Computed properties of Cs2CaCl2IBr (Cmcm)

This crystal was built from Cs2CaCl2I2 (I4/mmm; itself a constructed crystal) by replacing 50% of the I by Br in an ordered pattern.

Structure relaxed by HSE06 in the program VASP. Also run on that structure: revTPSS (VASP) and TASK (GPAW). Relaxed separately: the machine-learned potential PET-OMAD-S.

Computing times, on virtual CPUs of a shared Intel Xeon server
Method | k-points | One run
HSE06 (VASP) | 2×2×2 | not given
r2SCAN (VASP) | 4×4×4 | not given
revTPSS (VASP) | 4×4×4 | not given
TASK (GPAW) | 4×4×4 | 14 min on 8 CPUs
PBE0 (VASP) | 2×2×2 | not given
PET-OMAD-S | n/a | under 1 s on 1 CPU
One run is the wall time to compute the 14-atom cell from scratch, at fixed geometry with those k-points, plus any analysis of its bands, orbitals and charges, which differs between methods. Semilocal runs correct the energies, forces and stresses of HSE06 (VASP) for a coarse k-mesh, and a single run's time leaves them out.

Spin-orbit coupling is left out of the properties listed below, though the crystal holds I. The formation energy's elemental references include the Br2 molecule and the I2 molecule. TASK is a meta-GGA for band gaps, whose exchange depends strongly on the kinetic energy density, with LDA correlation. The HSE06 k-mesh is coarse, which can put its gap about 0.05 eV off.

Property | Method and value
Band gap (eV) | HSE06 gives 5.29, revTPSS gives 4.67, TASK gives 6.20
Formation energy (eV/atom) | HSE06 gives −2.183, PET-OMAD-S gives −2.105
Volume per atom (Å³) | HSE06 gives 40.37, PET-OMAD-S gives 37.81
Bulk modulus (GPa) | PET-OMAD-S gives 16
Harmonic-mean electron mass (m_e) | HSE06 gives 0.365
Harmonic-mean hole mass (m_e) | HSE06 gives 1.47

In HSE06 the gap is direct in this ordered cell; the valence edge is mainly I p.

At 0 K, PET-OMAD-S finds no imaginary vibration in a supercell of 56 atoms.

The crystal is orthorhombic, Cmcm (No. 63), with a = 7.753 Å, b = 18.842 Å, c = 7.737 Å. Its sites are Cl 8d (1/4, 1/4, 0); Ca 4c (0, 0.7461, 1/4); Br 4c (0, 0.5934, 1/4); I 4c (0, 0.0854, 3/4); Cs 4c (0, 0.3919, 1/4), 4c (0, 0.1181, 1/4). Ca has 1 Br at 2.88, 4 Cl at 2.74 and 1 I at 3.18 Å.